Relaxed crystal structures

Co2(PO4)Cl (C2/c), relaxed in r2SCAN+U:
{"group": "C2/c", "cell": {"a": 13.595, "b": 9.134, "c": 9.251, "beta": 133}, "sites": [["Co", "4a", 0, 0, 0], ["Co", "4e", 0, 0.2729, 0.25], ["Co", "8f", 0.1817, 0.2572, 0.1742], ["P", "8f", 0.2321, 0.0084, 0.4842], ["O", "8f", 0.1237, 0.096, 0.2861], ["O", "8f", 0.1527, 0.0707, 0.0257], ["O", "8f", 0.1696, 0.3812, 0.3467], ["O", "8f", 0.1907, 0.4052, 0.0328], ["Cl", "8f", 0.0735, 0.2657, 0.5753]]}

Co8O(PO4)4Cl3 (P1), relaxed in r2SCAN+U:
{"group": "P1", "cell": {"a": 8.069, "b": 8.163, "c": 8.027, "alpha": 69.99, "beta": 72.82, "gamma": 111.07}, "sites": [["Co", "1a", 0.014, 0.017, 0.001], ["Co", "1a", 0.0042, 0.4977, 0.5102], ["Co", "1a", 0.7519, 0.4894, 0.2643], ["Co", "1a", 0.2676, 0.5171, 0.7697], ["Co", "1a", 0.5765, 0.7568, 0.1771], ["Co", "1a", 0.4219, 0.2651, 0.8843], ["Co", "1a", 0.998, 0.231, 0.2809], ["Co", "1a", 0.1003, 0.7854, 0.6686], ["P", "1a", 0.7688, 0.748, 0.5014], ["P", "1a", 0.2603, 0.2719, 0.5054], ["P", "1a", 0.242, 0.7623, 0.0209], ["P", "1a", 0.7823, 0.2629, 1.0046], ["O", "1a", 0.7863, 0.7491, 0.3007], ["O", "1a", 0.2294, 0.2671, 0.709], ["O", "1a", 0.0455, 0.5865, 0.2205], ["O", "1a", 0.9748, 0.4364, 0.7985], ["O", "1a", 0.7801, 0.0645, 0.0362], ["O", "1a", 0.2402, 0.9604, 0.9898], ["O", "1a", 0.1009, 0.313, 0.4578], ["O", "1a", 0.9304, 0.7047, 0.5364], ["O", "1a", 0.4718, 0.4532, 0.3363], ["O", "1a", 0.558, 0.5739, 0.6819], ["O", "1a", 0.8106, 0.3011, 0.1727], ["O", "1a", 0.2273, 0.7227, 0.8485], ["O", "1a", 0.4274, 0.7686, 0.0279], ["O", "1a", 0.5932, 0.2588, 1.0052], ["O", "1a", 0.8029, 0.9498, 0.4786], ["O", "1a", 0.2407, 0.0796, 0.5128], ["Cl", "1a", 0.6545, 0.2534, 0.6105], ["Cl", "1a", 0.3483, 0.7652, 0.4341], ["Cl", "1a", 0.8325, 0.7532, 0.9277], ["O", "1a", 0.2015, 0.2676, 0.0316]]}

Co8O(PO4)4Cl3 (P1), relaxed in HSE06:
{"group": "P1", "cell": {"a": 8.196, "b": 8.016, "c": 8.092, "alpha": 69.78, "beta": 73.04, "gamma": 111.55}, "sites": [["Co", "1a", 0.014, 0.017, 0.001], ["Co", "1a", 0.0069, 0.4947, 0.5031], ["Co", "1a", 0.7453, 0.4805, 0.2622], ["Co", "1a", 0.2753, 0.5199, 0.7601], ["Co", "1a", 0.5746, 0.7551, 0.1648], ["Co", "1a", 0.4458, 0.2661, 0.8474], ["Co", "1a", 0.0082, 0.2617, 0.2541], ["Co", "1a", 0.0909, 0.771, 0.6697], ["P", "1a", 0.7766, 0.754, 0.4858], ["P", "1a", 0.2591, 0.2673, 0.5064], ["P", "1a", 0.2446, 0.7597, 0.0091], ["P", "1a", 0.7808, 0.2609, 0.9945], ["O", "1a", 0.7941, 0.7492, 0.2898], ["O", "1a", 0.2292, 0.2675, 0.7066], ["O", "1a", 0.051, 0.5666, 0.2086], ["O", "1a", 0.9756, 0.4385, 0.7916], ["O", "1a", 0.7803, 0.0598, 0.0259], ["O", "1a", 0.2359, 0.9556, 0.9864], ["O", "1a", 0.1032, 0.3058, 0.4545], ["O", "1a", 0.9293, 0.7031, 0.528], ["O", "1a", 0.4697, 0.4509, 0.3375], ["O", "1a", 0.5641, 0.5802, 0.663], ["O", "1a", 0.8049, 0.2956, 0.1651], ["O", "1a", 0.2327, 0.7258, 0.8358], ["O", "1a", 0.427, 0.7682, 0.0172], ["O", "1a", 0.5977, 0.2582, 0.9931], ["O", "1a", 0.8219, 0.9666, 0.4521], ["O", "1a", 0.2404, 0.0702, 0.5207], ["Cl", "1a", 0.6714, 0.2454, 0.5912], ["Cl", "1a", 0.3449, 0.7617, 0.4242], ["Cl", "1a", 0.832, 0.7465, 0.9267], ["O", "1a", 0.1647, 0.2746, 0.0452]]}

Co4O(PO4)2Cl (Cc), relaxed in r2SCAN+U:
{"group": "Cc", "cell": {"a": 13.382, "b": 9.038, "c": 9.146, "beta": 133.76}, "sites": [["Co", "4a", 0.004, 0.9848, 0.005], ["Co", "4a", 0.0043, 0.2666, 0.2683], ["Co", "4a", 0.2687, 0.7549, 0.2662], ["Co", "4a", 0.1738, 0.2576, 0.166], ["P", "4a", 0.239, 0.001, 0.4902], ["P", "4a", 0.2582, 0.4973, 0.5031], ["O", "4a", 0.1301, 0.0923, 0.2905], ["O", "4a", 0.3637, 0.403, 0.7034], ["O", "4a", 0.1518, 0.0764, 0.0203], ["O", "4a", 0.3415, 0.4165, 0.9692], ["O", "4a", 0.1595, 0.3871, 0.3287], ["O", "4a", 0.3404, 0.1091, 0.6705], ["O", "4a", 0.1734, 0.4033, 0.0118], ["O", "4a", 0.3158, 0.1044, 0.969], ["Cl", "4a", 0.4199, 0.247, 0.4243], ["O", "4a", 0.093, 0.7774, 0.0545]]}

Co3(PO4)2 (P21/c), relaxed in r2SCAN+U:
{"group": "P2_1/n", "cell": {"a": 7.587, "b": 8.379, "c": 5.07, "beta": 94.04}, "sites": [["Co", "4e", 0.6153, 0.1393, 0.0929], ["Co", "2d", 0, 0, 0.5], ["P", "4e", 0.198, 0.195, 0.0373], ["O", "4e", 0.0556, 0.1428, 0.8254], ["O", "4e", 0.125, 0.197, 0.3119], ["O", "4e", 0.2569, 0.3629, 0.9472], ["O", "4e", 0.3573, 0.08, 0.0466]]}

Co6O(PO4)4 (P-1), relaxed in r2SCAN+U:
{"group": "P-1", "cell": {"a": 4.952, "b": 7.802, "c": 8.236, "alpha": 90.88, "beta": 91.39, "gamma": 91.34}, "sites": [["Co", "1a", 0, 0, 0], ["Co", "1h", 0.5, 0.5, 0.5], ["Co", "2i", 0.0923, 0.1124, 0.6403], ["Co", "2i", 0.2769, 0.4238, 0.1085], ["P", "2i", 0.0751, 0.7081, 0.6952], ["P", "2i", 0.4714, 0.7961, 0.192], ["O", "1c", 0, 0.5, 0], ["O", "2i", 0.0404, 0.2148, 0.1461], ["O", "2i", 0.0751, 0.8555, 0.5724], ["O", "2i", 0.1368, 0.4388, 0.3455], ["O", "2i", 0.1797, 0.8561, 0.1894], ["O", "2i", 0.3317, 0.06, 0.8524], ["O", "2i", 0.3583, 0.6352, 0.7082], ["O", "2i", 0.4379, 0.2653, 0.637], ["O", "2i", 0.4887, 0.6437, 0.0702]]}

Co2O(PO4) (Pnnm), relaxed in r2SCAN+U:
{"group": "Pnnm", "cell": {"a": 8.186, "b": 8.224, "c": 5.75}, "sites": [["Co", "4e", 0, 0, 0.2447], ["Co", "4g", 0.3762, 0.1538, 0.5], ["P", "4g", 0.2467, 0.2658, 0], ["O", "4g", 0.4189, 0.3809, 0.5], ["O", "4g", 0.4148, 0.3605, 0], ["O", "4g", 0.1149, 0.399, 0], ["O", "8h", 0.2337, 0.1591, 0.2181]]}

Co4O(PO4)2Cl (P-1), relaxed in r2SCAN+U:
{"group": "P-1", "cell": {"a": 8.235, "b": 7.789, "c": 8.043, "alpha": 71.47, "beta": 69.08, "gamma": 110.36}, "sites": [["Co", "1a", 0, 0, 0], ["Co", "1g", 0, 0.5, 0.5], ["Co", "2i", 0.257, 0.5167, 0.7384], ["Co", "2i", 0.4222, 0.2625, 0.8816], ["Co", "2i", 0.9926, 0.2545, 0.2579], ["P", "2i", 0.757, 0.7483, 0.5021], ["P", "2i", 0.2418, 0.7565, -0.0064], ["O", "2i", 0.7908, 0.7421, 0.3015], ["O", "2i", 0.045, 0.5597, 0.2036], ["O", "2i", 0.7696, 0.0481, 0.0121], ["O", "2i", 0.0948, 0.3011, 0.4454], ["O", "2i", 0.4629, 0.4294, 0.3175], ["O", "2i", 0.783, 0.2728, 0.179], ["O", "2i", 0.4292, 0.7593, 0.9786], ["O", "2i", 0.7943, 0.9623, 0.4717], ["Cl", "2i", 0.6613, 0.2476, 0.5999], ["O", "2i", 0.1563, 0.2648, 0.0381]]}

Co4O(PO4)2Cl (Pmn21), relaxed in r2SCAN+U:
{"group": "Pmn2_1", "cell": {"a": 5.946, "b": 9.325, "c": 7.808}, "sites": [["Co", "4b", 0.2437, 0.7086, 0], ["Co", "2a", 0, 0.0217, 0.8968], ["Co", "2a", 0, 0.3646, 0.1386], ["P", "2a", 0, 0.0487, 0.275], ["P", "2a", 0, 0.5115, 0.7503], ["O", "2a", 0, 0.8379, 0.9379], ["O", "2a", 0, 0.1634, 0.4195], ["O", "2a", 0, 0.1388, 0.1032], ["O", "4b", 0.2129, 0.9571, 0.2824], ["O", "2a", 0, 0.4266, 0.5792], ["O", "2a", 0, 0.4055, 0.8971], ["O", "4b", 0.2078, 0.6123, 0.7609], ["Cl", "2a", 0, 0.6407, 0.2203]]}

Co8O3(PO4)4Cl (P1), relaxed in r2SCAN+U:
{"group": "P1", "cell": {"a": 8.045, "b": 7.887, "c": 7.879, "alpha": 70.48, "beta": 71.38, "gamma": 110.94}, "sites": [["Co", "1a", 0.012, 0.007, 0.004], ["Co", "1a", 0.9914, 0.4983, 0.5004], ["Co", "1a", 0.745, 0.4833, 0.2593], ["Co", "1a", 0.254, 0.5041, 0.7579], ["Co", "1a", 0.5855, 0.7404, 0.1331], ["Co", "1a", 0.4875, 0.2596, 0.7713], ["Co", "1a", 0.9715, 0.2457, 0.2722], ["Co", "1a", 0.011, 0.748, 0.7411], ["P", "1a", 0.752, 0.7488, 0.5043], ["P", "1a", 0.2446, 0.2498, 0.4975], ["P", "1a", 0.2524, 0.7577, 0.988], ["P", "1a", 0.7538, 0.2411, -0.0016], ["O", "1a", 0.7802, 0.7474, 0.2996], ["O", "1a", 0.2393, 0.257, 0.6963], ["O", "1a", 0.0519, 0.565, 0.1956], ["O", "1a", 0.9556, 0.4415, 0.7981], ["O", "1a", 0.777, 0.054, 0.0038], ["O", "1a", 0.2513, 0.9585, 0.9732], ["O", "1a", 0.0775, 0.2895, 0.4683], ["O", "1a", 0.9163, 0.7116, 0.5426], ["O", "1a", 0.4582, 0.4268, 0.3109], ["O", "1a", 0.5397, 0.5575, 0.6868], ["O", "1a", 0.7561, 0.262, 0.1863], ["O", "1a", 0.2285, 0.7336, 0.8097], ["O", "1a", 0.4419, 0.7596, 0.9761], ["O", "1a", 0.5708, 0.236, 0.9825], ["O", "1a", 0.7736, 0.9522, 0.4871], ["O", "1a", 0.2059, 0.039, 0.525], ["Cl", "1a", 0.3386, 0.7446, 0.4054], ["O", "1a", 0.1264, 0.259, 0.0506], ["O", "1a", 0.6964, 0.3257, 0.5507], ["O", "1a", 0.8495, 0.733, 0.9647]]}
